Relaxed structures from a DFT study of these cases:
- HfCl4 adsorbed on a full inhibitor layer of trimethoxy(phenyl)silane (bound by SiPh(OMe)3 + H* → SiC8H11O2* + CH4O; 2.1 per nm²) on amorphous SiO2 with 4.1 OH per nm²
- the reaction O-H* + HfCl4 → O-HfCl3* + HCl at a full inhibitor layer of trimethoxy(phenyl)silane (bound by SiPh(OMe)3 + H* → SiC8H11O2* + CH4O; 2.1 per nm²) on amorphous SiO2 with 4.1 OH per nm²
- the reaction O-[C8H11O2Si]* + HfCl4 → O-HfCl3* + [C8H11O2Si]Cl at a full inhibitor layer of trimethoxy(phenyl)silane (bound by SiPh(OMe)3 + H* → SiC8H11O2* + CH4O; 2.1 per nm²) on amorphous SiO2 with 4.1 OH per nm²
- HfCl4 adsorbed on a full inhibitor layer of trimethoxy(phenyl)silane (bound by SiPh(OMe)3 + H* → SiC8H11O2* + CH4O; 2.1 per nm²), less one molecule per cell, on amorphous SiO2 with 4.1 OH per nm²
- the reaction O-H* + HfCl4 → O-HfCl3* + HCl at a full inhibitor layer of trimethoxy(phenyl)silane (bound by SiPh(OMe)3 + H* → SiC8H11O2* + CH4O; 2.1 per nm²), less one molecule per cell, on amorphous SiO2 with 4.1 OH per nm²
- the reaction O-[C8H11O2Si]* + HfCl4 → O-HfCl3* + [C8H11O2Si]Cl at a full inhibitor layer of trimethoxy(phenyl)silane (bound by SiPh(OMe)3 + H* → SiC8H11O2* + CH4O; 2.1 per nm²), less one molecule per cell, on amorphous SiO2 with 4.1 OH per nm²

They can include metastable forms and reference structures, such as a clean host or a free molecule. Learned potentials proposed many of the starting structures, and made any amorphous part.

A slab (C24Cl4H42HfO66Si32), relaxed in r2SCAN+rVV10 with the first 34 atoms held:
169
Lattice="12.0481 0 0 -0.1842 12.0409 0 0 0 30" pbc="T T F"
H 6.495 8.504 6
H 1.397 2.37 6.221
H 5.891 4.253 6.189
H 11.44 11.547 6.236
O 0.269 11.591 6.618
O 0.771 2.226 6.933
O 8.161 3.645 7.092
H 10.633 4.226 7.212
Si 6.606 3.958 7.436
Si 6.571 8.685 7.449
Si 0.771 0.764 7.654
O 7.192 10.182 7.744
H 2.94 4.14 7.884
Si 9.444 3.98 8.027
O 5.941 2.668 8.148
O 7.549 7.546 8.092
O 5.076 8.57 8.086
O 2.237 0.405 8.21
O 6.488 5.182 8.481
O 9.145 0.083 8.704
O 11.695 0.874 8.784
O 9.067 5.368 8.81
O 3.884 10.753 8.875
O 9.703 2.679 8.951
Si 7.654 6.183 8.968
Si 7.948 10.878 9.001
Si 3.326 0.06 9.346
Si 10.2 1.178 9.301
Si 4.285 9.267 9.312
O 8.806 9.659 9.647
O 2.968 8.441 9.835
O 6.863 11.426 10.101
O 5.329 9.28 10.562
O 2.308 11.819 10.685
Si 3.017 4.295 9.327
O 3.025 5.89 9.464
O 4.472 1.161 9.659
Si 5.359 2.513 9.655
O 4.382 3.742 9.994
O 1.802 3.585 10.134
O 7.32 6.444 10.528
Si 2.846 7.023 10.569
O 6.56 2.624 10.743
O 10.365 1.113 10.905
O 1.389 6.795 11.25
Si 9.181 9.476 11.223
O 10.657 10.024 11.502
O 11.746 3.299 11.564
O 4.119 7.038 11.589
Si 1.315 3.323 11.659
Si 7.092 11.502 11.705
O 9.057 3.185 11.768
O 9 7.965 11.75
Si 7.621 2.442 11.946
Si 10.473 2.377 11.928
Si 4.969 8.399 11.922
O 7.973 0.869 12.022
Si 7.665 7.067 11.971
Si 2.005 0.29 12.138
O 8.136 10.344 12.108
O 1.965 1.927 12.209
O 0.321 11.814 12.369
O 6.402 7.942 12.522
O 1.746 4.6 12.602
Si 1.182 6.133 12.722
O 5.848 11.377 12.729
Si 11.388 10.626 12.815
O 4.007 9.272 12.873
O 7.971 5.93 13.072
O 11.73 6.077 13.346
O 2.757 11.623 13.256
O 10.758 1.859 13.424
O 7.029 2.8 13.411
O 0.176 9.369 13.39
O 1.924 7.234 13.673
O 10.286 11.293 13.822
H 5.286 5.677 13.867
Si 3.369 10.291 13.961
H 7.922 10.327 14.304
H 3.59 5.647 14.412
Si 1.13 8.5 14.369
Si 5.934 11.344 14.387
Si 10.256 0.743 14.481
Si 8.562 5.755 14.564
H 2.924 3.266 14.688
O 9.192 4.249 14.715
C 4.622 5.54 14.722
O 8.704 1.099 14.762
Si 7.314 1.912 14.753
O 9.735 6.833 14.85
O 6.152 0.827 14.928
H 1.172 3.044 14.873
Si 11.31 6.478 14.885
O 2.282 9.504 14.876
O 7.16 10.425 14.884
O 4.553 10.741 14.95
H 4.765 4.536 15.135
H 9.985 4.198 15.28
C 2.105 3.256 15.405
O 0.131 7.747 15.402
O 7.417 5.888 15.67
O 4.88 6.546 15.718
H 9.83 9.312 15.673
H 7.955 3.654 15.813
O 11.076 0.846 15.852
O 11.539 5.218 15.879
O 7.23 3.006 15.984
O 2.056 4.547 16.041
H 2.273 2.471 16.141
O 11.464 10.323 16.422
O 1.4 0.164 16.633
Si 6.207 6.359 16.628
C 10.219 9.653 16.632
H 4.915 9.018 16.843
Si 0.732 4.892 16.929
Si 11.687 11.878 16.873
H 3.188 11.802 16.992
H 2.775 7.143 17.058
H 9.474 10.301 17.106
H 10.382 8.784 17.273
H 2.088 10.44 17.31
C 2.216 11.521 17.392
C 6.531 7.839 17.646
C 5.71 8.971 17.579
Cl 4.661 2.23 17.666
O 5.937 5.055 17.69
O 0.253 3.591 17.773
H 3.852 5.038 17.813
C 2.113 7.215 17.917
Cl 7.81 0.876 18.111
Cl 8.946 4.275 18.109
C 1.061 6.306 18.068
Hf 6.858 3.017 18.198
C 4.697 5.3 18.444
C 5.914 10.039 18.442
H 5.288 10.922 18.374
H 2.17 11.812 18.447
H 10.64 2.068 18.506
C 11.317 0.028 18.624
H 1.362 2.04 18.558
C 7.569 7.806 18.588
H 2.126 3.626 18.734
H 4.662 6.352 18.726
H 8.212 6.934 18.657
C 1.17 3.093 18.757
H 3.185 8.871 18.765
C 2.345 8.194 18.876
C 10.773 1.205 19.146
H 11.682 10.035 19.099
C 0.227 6.428 19.189
H 4.719 4.689 19.341
H 11.454 5.73 19.327
C 7.771 8.877 19.448
C 6.939 9.987 19.382
C 11.274 10.966 19.48
H 0.726 3.199 19.748
C 1.515 8.296 19.987
H 7.101 10.824 20.049
C 0.447 7.42 20.137
H 8.58 8.849 20.169
C 10.386 1.283 20.478
Cl 6.615 3.241 20.528
H 1.701 9.061 20.732
C 10.89 11.042 20.812
H 9.946 2.199 20.855
H 11.843 7.497 21
C 10.535 0.182 21.313
H 11.006 10.179 21.459
H 10.226 0.242 22.35

A slab (C24H42O66Si32), relaxed in r2SCAN+rVV10 with the first 34 atoms held:
164
Lattice="12.0481 0 0 -0.1842 12.0409 0 0 0 30" pbc="T T F"
H 6.495 8.504 6
H 1.397 2.37 6.221
H 5.891 4.253 6.189
H 11.44 11.547 6.236
O 0.269 11.591 6.618
O 0.771 2.226 6.933
O 8.161 3.645 7.092
H 10.633 4.226 7.212
Si 6.606 3.958 7.436
Si 6.571 8.685 7.449
Si 0.771 0.764 7.654
O 7.192 10.182 7.744
H 2.94 4.14 7.884
Si 9.444 3.98 8.027
O 5.941 2.668 8.148
O 7.549 7.546 8.092
O 5.076 8.57 8.086
O 2.237 0.405 8.21
O 6.488 5.182 8.481
O 9.145 0.083 8.704
O 11.695 0.874 8.784
O 9.067 5.368 8.81
O 3.884 10.753 8.875
O 9.703 2.679 8.951
Si 7.654 6.183 8.968
Si 7.948 10.878 9.001
Si 3.326 0.06 9.346
Si 10.2 1.178 9.301
Si 4.285 9.267 9.312
O 8.806 9.659 9.647
O 2.968 8.441 9.835
O 6.863 11.426 10.101
O 5.329 9.28 10.562
O 2.308 11.819 10.685
Si 3.008 4.295 9.33
O 3.015 5.892 9.461
O 4.47 1.164 9.66
Si 5.361 2.516 9.665
O 4.374 3.743 9.991
O 1.794 3.602 10.155
O 7.304 6.462 10.516
Si 2.853 7.023 10.57
O 6.529 2.636 10.792
O 10.348 1.098 10.905
Si 9.186 9.472 11.217
O 1.41 6.796 11.274
O 10.679 9.994 11.465
O 11.726 3.271 11.571
O 4.134 7.034 11.58
Si 1.292 3.315 11.672
O 9.001 7.963 11.745
Si 7.097 11.495 11.707
O 9.037 3.166 11.775
Si 10.448 2.355 11.938
Si 4.98 8.397 11.919
O 7.945 0.871 12.035
Si 7.596 2.444 12
Si 7.667 7.064 11.964
Si 2 0.293 12.131
O 8.163 10.358 12.103
O 1.968 1.929 12.222
O 0.309 11.832 12.328
O 6.406 7.942 12.527
O 1.689 4.582 12.646
Si 1.159 6.128 12.733
O 5.85 11.337 12.727
Si 11.424 10.601 12.76
O 3.994 9.259 12.864
O 7.98 5.898 13.02
O 11.686 6.165 13.3
O 0.293 9.376 13.284
O 2.727 11.613 13.268
O 10.75 1.804 13.424
O 7.058 2.79 13.492
H 4.362 5.678 13.616
O 1.925 7.171 13.734
O 10.344 11.22 13.813
Si 3.367 10.279 13.953
Si 1.144 8.487 14.336
Si 5.934 11.34 14.382
Si 10.258 0.664 14.456
O 9.326 4.212 14.476
Si 8.571 5.649 14.502
C 4.343 5.266 14.624
H 7.988 10.417 14.553
O 8.696 0.949 14.735
H 4.988 4.381 14.652
Si 7.37 1.894 14.842
O 6.158 0.814 14.921
H 3.326 4.97 14.88
Si 11.271 6.534 14.851
O 9.68 6.792 14.887
O 2.292 9.481 14.881
O 7.105 10.377 14.932
O 4.543 10.739 14.944
H 1.073 2.946 14.996
H 9.944 4.044 15.195
O 0.04 7.86 15.35
H 2.711 2.561 15.569
O 7.394 5.731 15.58
O 4.773 6.271 15.553
O 11.075 0.792 15.84
O 11.658 5.288 15.8
C 1.691 2.789 15.885
O 7.479 2.729 16.191
H 1.512 11.74 16.197
H 5.322 8.866 16.372
H 1.285 1.956 16.457
Si 6.08 6.01 16.478
H 6.833 3.371 16.555
O 1.734 3.964 16.698
O 10.376 10.495 16.723
H 2.672 6.721 16.912
Si 0.413 4.789 17.149
H 9.315 8.783 17.087
H 1.296 10.282 17.191
C 1.412 11.367 17.221
Si 10.867 11.963 17.236
O 5.946 4.584 17.299
C 5.837 8.7 17.309
H 8.145 0.138 17.368
H 9.46 3.326 17.496
H 3.905 4.247 17.601
C 6.291 7.419 17.637
C 10.071 9.397 17.579
H 9.755 5.073 17.675
C 2.088 6.989 17.789
H 10.968 8.797 17.752
H 2.322 11.612 17.771
O 11.423 3.822 17.939
H 5.698 10.758 17.893
O 0.31 11.975 17.888
C 10.023 4.078 18.052
C 4.836 4.316 18.167
C 0.974 6.224 18.161
H 3.338 8.672 18.241
C 6.046 9.768 18.172
C 8.53 0.565 18.289
C 9.91 0.602 18.516
C 2.47 8.095 18.538
H 9.672 9.737 18.54
H 5.032 3.368 18.667
H 4.742 5.105 18.918
C 6.955 7.234 18.857
H 6.573 1.051 19.024
H 9.737 4.013 19.103
H 7.314 6.246 19.131
C 7.639 1.073 19.226
C 0.261 6.6 19.305
C 6.702 9.569 19.381
H 11.452 6.013 19.622
C 10.374 1.139 19.723
C 7.155 8.3 19.724
C 1.741 8.46 19.665
H 11.44 1.179 19.912
H 6.874 10.406 20.049
C 0.637 7.711 20.051
H 2.037 9.328 20.243
C 8.115 1.601 20.42
C 9.483 1.627 20.671
H 7.668 8.144 20.667
H 0.071 7.99 20.932
H 7.42 1.992 21.155
H 9.856 2.037 21.603

A slab (C24H42O66Si32), relaxed in r2SCAN+rVV10 with the first 34 atoms held:
164
Lattice="12.0481 0 0 -0.1842 12.0409 0 0 0 30" pbc="T T F"
H 6.495 8.504 6
H 1.397 2.37 6.221
H 5.891 4.253 6.189
H 11.44 11.547 6.236
O 0.269 11.591 6.618
O 0.771 2.226 6.933
O 8.161 3.645 7.092
H 10.633 4.226 7.212
Si 6.606 3.958 7.436
Si 6.571 8.685 7.449
Si 0.771 0.764 7.654
O 7.192 10.182 7.744
H 2.94 4.14 7.884
Si 9.444 3.98 8.027
O 5.941 2.668 8.148
O 7.549 7.546 8.092
O 5.076 8.57 8.086
O 2.237 0.405 8.21
O 6.488 5.182 8.481
O 9.145 0.083 8.704
O 11.695 0.874 8.784
O 9.067 5.368 8.81
O 3.884 10.753 8.875
O 9.703 2.679 8.951
Si 7.654 6.183 8.968
Si 7.948 10.878 9.001
Si 3.326 0.06 9.346
Si 10.2 1.178 9.301
Si 4.285 9.267 9.312
O 8.806 9.659 9.647
O 2.968 8.441 9.835
O 6.863 11.426 10.101
O 5.329 9.28 10.562
O 2.308 11.819 10.685
Si 3.02 4.296 9.332
O 3.028 5.891 9.465
O 4.476 1.161 9.662
Si 5.371 2.512 9.669
O 4.388 3.741 9.994
O 1.807 3.598 10.154
O 7.307 6.465 10.517
Si 2.852 7.022 10.574
O 6.552 2.627 10.796
O 10.333 1.073 10.902
Si 9.188 9.475 11.217
O 1.406 6.787 11.269
O 10.668 10.02 11.474
O 11.74 3.237 11.555
O 4.133 7.037 11.584
Si 1.309 3.312 11.672
O 9.005 7.966 11.739
Si 7.085 11.484 11.707
Si 10.488 2.301 11.944
O 9.065 3.139 11.87
Si 4.97 8.405 11.922
O 7.954 0.849 12.043
Si 7.592 2.414 12.025
Si 7.661 7.082 11.963
Si 2.002 0.292 12.135
O 8.147 10.342 12.108
O 1.985 1.929 12.222
O 0.303 11.847 12.326
O 6.406 7.967 12.521
O 1.689 4.583 12.639
Si 1.148 6.129 12.735
O 5.833 11.34 12.717
Si 11.427 10.611 12.773
O 3.986 9.263 12.866
O 7.962 5.937 13.035
O 11.674 6.142 13.298
O 0.303 9.388 13.269
O 2.725 11.61 13.269
O 10.781 1.777 13.431
O 7.063 2.767 13.514
H 9.301 3.871 13.577
H 4.436 5.76 13.706
O 1.911 7.181 13.724
O 10.35 11.214 13.842
Si 3.355 10.275 13.963
Si 1.129 8.492 14.342
H 7.863 10.212 14.253
Si 5.93 11.322 14.375
Si 10.286 0.664 14.498
O 9.314 4.232 14.474
Si 8.563 5.664 14.52
C 4.34 5.379 14.722
O 8.733 0.993 14.774
H 4.904 4.443 14.801
O 6.185 0.782 14.937
Si 7.374 1.885 14.888
H 3.293 5.176 14.939
Si 11.281 6.503 14.866
O 9.689 6.775 14.914
O 2.279 9.484 14.887
O 7.135 10.367 14.865
O 4.538 10.736 14.946
H 1.649 3.336 14.986
O 0.011 7.869 15.324
O 7.4 5.719 15.604
O 4.811 6.367 15.647
O 11.758 5.308 15.815
O 11.137 0.765 15.85
H 9.673 9.462 15.872
H 2.082 0.085 16.037
H 2.9 2.638 16.037
C 1.889 3.049 16.013
O 7.425 2.717 16.236
H 1.184 2.289 16.351
Si 6.129 6.064 16.544
H 6.812 3.396 16.587
H 5.247 8.903 16.578
H 9.902 3.275 16.942
O 1.858 4.187 16.875
C 10.013 9.579 16.903
O 11.179 10.396 16.945
C 1.882 11.843 17.095
Si 0.466 4.951 17.231
H 2.846 6.755 17.239
H 1.939 10.756 17.169
H 8.504 0.323 17.318
H 10.271 8.597 17.298
Si 11.254 11.988 17.252
O 5.977 4.644 17.367
C 5.894 8.746 17.434
H 9.202 9.999 17.504
H 2.934 0.251 17.583
H 9.647 4.883 17.64
O 0.897 0.292 17.739
C 6.436 7.478 17.672
C 10.097 3.898 17.814
H 3.961 4.378 17.848
C 2.103 7.173 17.912
O 11.499 4.002 18.064
C 0.902 6.49 18.145
H 5.767 10.79 18.073
C 8.892 0.605 18.292
C 4.938 4.426 18.332
H 3.295 8.902 18.347
C 6.185 9.81 18.279
C 2.355 8.393 18.528
C 10.265 0.526 18.554
H 9.633 3.446 18.689
H 5.148 3.482 18.832
C 7.273 7.304 18.783
H 6.947 1.137 19.023
H 7.704 6.328 18.988
C -0.036 7.07 19.008
H 4.935 5.229 19.073
H 11.079 6.553 19.213
C 8.004 1.067 19.255
C 1.403 8.962 19.366
C 7.013 9.621 19.379
C 0.205 8.3 19.606
C 7.557 8.366 19.632
C 10.722 0.919 19.818
H 1.591 9.926 19.827
H 11.784 0.887 20.033
H 7.245 10.454 20.032
H 11.508 8.745 20.256
C 8.475 1.45 20.505
H 8.203 8.218 20.49
C 9.836 1.375 20.786
H 7.786 1.814 21.258
H 10.207 1.684 21.756

A slab (C24H42O66Si32), relaxed in r2SCAN+rVV10 with the first 34 atoms held:
164
Lattice="12.0481 0 0 -0.1842 12.0409 0 0 0 30" pbc="T T F"
H 6.495 8.504 6
H 1.397 2.37 6.221
H 5.891 4.253 6.189
H 11.44 11.547 6.236
O 0.269 11.591 6.618
O 0.771 2.226 6.933
O 8.161 3.645 7.092
H 10.633 4.226 7.212
Si 6.606 3.958 7.436
Si 6.571 8.685 7.449
Si 0.771 0.764 7.654
O 7.192 10.182 7.744
H 2.94 4.14 7.884
Si 9.444 3.98 8.027
O 5.941 2.668 8.148
O 7.549 7.546 8.092
O 5.076 8.57 8.086
O 2.237 0.405 8.21
O 6.488 5.182 8.481
O 9.145 0.083 8.704
O 11.695 0.874 8.784
O 9.067 5.368 8.81
O 3.884 10.753 8.875
O 9.703 2.679 8.951
Si 7.654 6.183 8.968
Si 7.948 10.878 9.001
Si 3.326 0.06 9.346
Si 10.2 1.178 9.301
Si 4.285 9.267 9.312
O 8.806 9.659 9.647
O 2.968 8.441 9.835
O 6.863 11.426 10.101
O 5.329 9.28 10.562
O 2.308 11.819 10.685
Si 3.015 4.292 9.329
O 3.021 5.888 9.461
O 4.471 1.162 9.659
Si 5.365 2.512 9.667
O 4.381 3.741 9.993
O 1.8 3.59 10.145
O 7.3 6.464 10.513
Si 2.851 7.021 10.566
O 6.532 2.616 10.797
O 10.345 1.101 10.904
Si 9.174 9.47 11.221
O 1.402 6.789 11.259
O 10.656 10.006 11.49
O 11.727 3.278 11.558
O 4.128 7.035 11.581
Si 1.293 3.312 11.661
O 8.995 7.961 11.75
Si 7.085 11.502 11.706
O 9.034 3.166 11.782
Si 10.45 2.361 11.933
Si 4.978 8.395 11.92
Si 7.596 2.438 12.012
Si 7.664 7.055 11.963
Si 1.991 0.288 12.129
O 7.954 0.863 12.059
O 8.134 10.344 12.108
O 1.957 1.924 12.22
O 0.3 11.825 12.333
O 6.404 7.933 12.528
O 1.708 4.579 12.626
Si 1.164 6.123 12.722
O 5.825 11.358 12.71
Si 11.405 10.61 12.785
O 4.003 9.26 12.87
O 7.983 5.881 13.005
O 11.699 6.112 13.309
O 0.25 9.378 13.327
O 2.716 11.606 13.264
O 10.758 1.812 13.414
O 7.053 2.791 13.499
H 4.592 5.705 13.654
O 1.921 7.186 13.705
O 10.327 11.24 13.84
Si 3.361 10.277 13.953
H 7.849 10.226 14.228
Si 1.134 8.48 14.348
Si 5.926 11.347 14.367
Si 10.272 0.699 14.474
O 9.296 4.204 14.518
Si 8.564 5.651 14.497
C 4.377 5.37 14.669
O 8.732 1.033 14.805
H 4.897 4.421 14.844
H 3.308 5.209 14.785
O 6.181 0.808 14.931
Si 7.365 1.918 14.866
H 1.758 3.298 14.858
Si 11.271 6.492 14.851
O 9.686 6.788 14.853
O 2.288 9.475 14.878
O 7.134 10.393 14.852
O 4.531 10.762 14.94
H 9.88 4.04 15.268
O 0.057 7.803 15.353
O 7.382 5.781 15.56
O 4.778 6.378 15.607
H 9.908 9.38 15.657
O 11.15 0.812 15.82
O 11.608 5.254 15.836
H 2.176 0.119 15.941
C 1.974 3.089 15.908
H 2.988 2.695 15.987
O 7.402 2.767 16.213
H 1.268 2.346 16.283
H 6.794 3.461 16.537
Si 6.115 6.136 16.495
H 4.985 8.856 16.507
O 1.906 4.292 16.68
C 10.061 9.659 16.698
O 11.282 10.392 16.826
H 9.198 10.237 17.043
C 1.981 11.873 16.997
H 2.063 10.788 17.069
Si 0.49 4.939 17.154
Si 11.335 11.982 17.164
H 2.86 6.765 17.285
C 5.73 8.816 17.292
H 10.138 8.751 17.299
H 9.189 1.789 17.368
O 5.989 4.739 17.366
H 3.021 0.298 17.487
C 6.403 7.616 17.546
O 0.983 0.293 17.643
H 3.956 4.504 17.784
H 5.515 10.894 17.784
C 2.086 7.168 17.932
O 11.612 3.902 17.999
C 6.029 9.966 18.013
C 0.878 6.477 18.092
C 9.341 1.336 18.338
C 4.921 4.523 18.296
H 3.239 8.902 18.444
C 10.377 0.42 18.534
C 7.374 7.595 18.557
C 2.297 8.382 18.574
H 5.093 3.563 18.782
H 7.912 6.676 18.771
C -0.108 7.037 18.914
H 0.7 2.503 19.033
C 6.999 9.932 19.007
H 4.912 5.311 19.054
H 10.996 6.517 19.053
H 7.706 2.416 19.202
C 0.032 3.345 19.229
C 7.666 8.742 19.284
C 8.498 1.699 19.383
C 1.3 8.932 19.374
C 0.098 8.256 19.547
H 7.25 10.833 19.555
H 11.214 2.985 19.784
H 0.555 4.097 19.829
C 10.36 11.911 19.812
H 1.462 9.89 19.855
H 11.162 11.2 19.989
H 8.424 8.717 20.059
H 11.365 8.682 20.167
C 8.685 1.151 20.647
C 9.71 0.233 20.861
H 8.035 1.437 21.466
H 9.674 11.848 21.847

A slab (C24Cl4H42HfO66Si32), relaxed in r2SCAN+rVV10 with the first 34 atoms held:
169
Lattice="12.0481 0 0 -0.1842 12.0409 0 0 0 30" pbc="T T F"
H 6.495 8.504 6
H 1.397 2.37 6.221
H 5.891 4.253 6.189
H 11.44 11.547 6.236
O 0.269 11.591 6.618
O 0.771 2.226 6.933
O 8.161 3.645 7.092
H 10.633 4.226 7.212
Si 6.606 3.958 7.436
Si 6.571 8.685 7.449
Si 0.771 0.764 7.654
O 7.192 10.182 7.744
H 2.94 4.14 7.884
Si 9.444 3.98 8.027
O 5.941 2.668 8.148
O 7.549 7.546 8.092
O 5.076 8.57 8.086
O 2.237 0.405 8.21
O 6.488 5.182 8.481
O 9.145 0.083 8.704
O 11.695 0.874 8.784
O 9.067 5.368 8.81
O 3.884 10.753 8.875
O 9.703 2.679 8.951
Si 7.654 6.183 8.968
Si 7.948 10.878 9.001
Si 3.326 0.06 9.346
Si 10.2 1.178 9.301
Si 4.285 9.267 9.312
O 8.806 9.659 9.647
O 2.968 8.441 9.835
O 6.863 11.426 10.101
O 5.329 9.28 10.562
O 2.308 11.819 10.685
Si 3.019 4.298 9.326
O 3.031 5.893 9.458
O 4.471 1.162 9.658
Si 5.36 2.512 9.657
O 4.381 3.741 9.994
O 1.8 3.599 10.136
O 7.331 6.449 10.528
Si 2.849 7.021 10.568
O 6.561 2.624 10.743
O 10.357 1.104 10.909
O 1.391 6.781 11.245
Si 9.182 9.491 11.224
O 10.65 10.059 11.509
O 11.746 3.288 11.56
O 4.124 7.035 11.585
Si 1.32 3.325 11.661
Si 7.085 11.51 11.704
O 9.05 3.189 11.774
O 9.011 7.978 11.752
Si 10.464 2.374 11.914
Si 4.974 8.396 11.921
O 7.957 0.878 12.043
Si 7.6 2.453 11.971
Si 7.682 7.071 11.97
Si 2.008 0.296 12.138
O 8.132 10.352 12.106
O 1.979 1.934 12.206
O 0.311 11.854 12.377
O 6.409 7.933 12.521
O 1.74 4.597 12.614
Si 1.175 6.134 12.723
O 5.826 11.356 12.699
Si 11.366 10.675 12.826
O 4.004 9.259 12.873
O 8.015 5.927 13.057
O 2.755 11.618 13.251
O 10.715 1.934 13.449
O 7.008 2.851 13.415
O 11.725 6.054 13.356
O 0.148 9.418 13.41
O 1.895 7.255 13.664
H 5.308 5.721 13.757
O 10.252 11.366 13.806
Si 3.373 10.288 13.957
H 9.965 3.858 14.223
H 3.628 5.607 14.342
H 7.913 10.346 14.259
Si 1.106 8.525 14.366
Si 5.929 11.367 14.358
Si 10.197 0.798 14.502
Si 8.584 5.679 14.546
C 4.672 5.522 14.62
H 3.012 3.25 14.673
O 9.214 4.176 14.737
O 8.665 1.189 14.796
Si 7.253 2.007 14.811
O 6.123 0.85 14.855
Si 11.343 6.45 14.913
O 9.757 6.746 14.892
O 2.277 9.51 14.869
O 7.17 10.467 14.86
O 4.561 10.737 14.937
H 1.308 2.924 15.046
H 4.866 4.508 14.98
O 0.111 7.767 15.397
C 2.275 3.211 15.473
H 9.828 9.314 15.57
O 7.458 5.783 15.661
O 4.923 6.492 15.653
O 11.04 0.879 15.864
O 11.695 5.22 15.895
O 7.032 2.982 16.047
O 2.212 4.51 16.087
H 2.567 2.46 16.205
O 11.434 10.344 16.351
H 9.418 4.03 16.46
C 10.178 9.685 16.534
O 1.378 0.181 16.587
Si 6.233 6.282 16.578
H 5.063 9.013 16.724
Si 11.671 11.884 16.842
Si 0.88 4.902 16.941
H 3.172 11.836 16.936
H 2.915 7.159 16.982
H 9.416 10.35 16.955
H 10.31 8.835 17.206
H 2.089 10.461 17.247
C 2.203 11.543 17.337
C 5.831 8.933 17.486
C 6.587 7.76 17.59
O 5.959 5.004 17.666
O 0.361 3.634 17.818
Cl 9.264 4.156 17.772
C 2.269 7.252 17.852
Hf 6.809 2.918 18.002
H 3.915 5.019 18.048
Cl 7.897 0.84 18.114
C 1.232 6.334 18.052
Cl 4.62 2.082 18.215
H 5.483 10.911 18.25
C 6.063 9.999 18.344
H 2.157 11.824 18.395
H 10.777 2.048 18.59
H 1.486 2.079 18.575
C 4.832 5.304 18.558
C 7.587 7.683 18.57
H 3.334 8.947 18.625
C 11.157 12.018 18.612
H 8.176 6.778 18.677
C 1.245 3.114 18.817
H 4.83 6.369 18.789
C 2.508 8.263 18.775
H 2.178 3.683 18.876
H 11.613 9.943 18.994
C 10.868 1.156 19.194
C 0.426 6.477 19.19
C 7.053 9.906 19.316
H 11.669 5.771 19.371
C 7.821 8.752 19.423
C 11.253 10.874 19.418
H 4.969 4.74 19.475
H 0.749 3.151 19.788
C 1.702 8.387 19.902
H 7.24 10.742 19.979
C 0.654 7.497 20.105
H 8.6 8.688 20.174
Cl 7.291 3.647 20.255
C 10.497 1.197 20.532
H 1.892 9.178 20.618
C 10.888 10.912 20.758
H 10.106 2.115 20.955
H 0.024 7.587 20.983
C 10.597 0.053 21.315
H 10.968 10.018 21.366
H 10.3 0.083 22.357
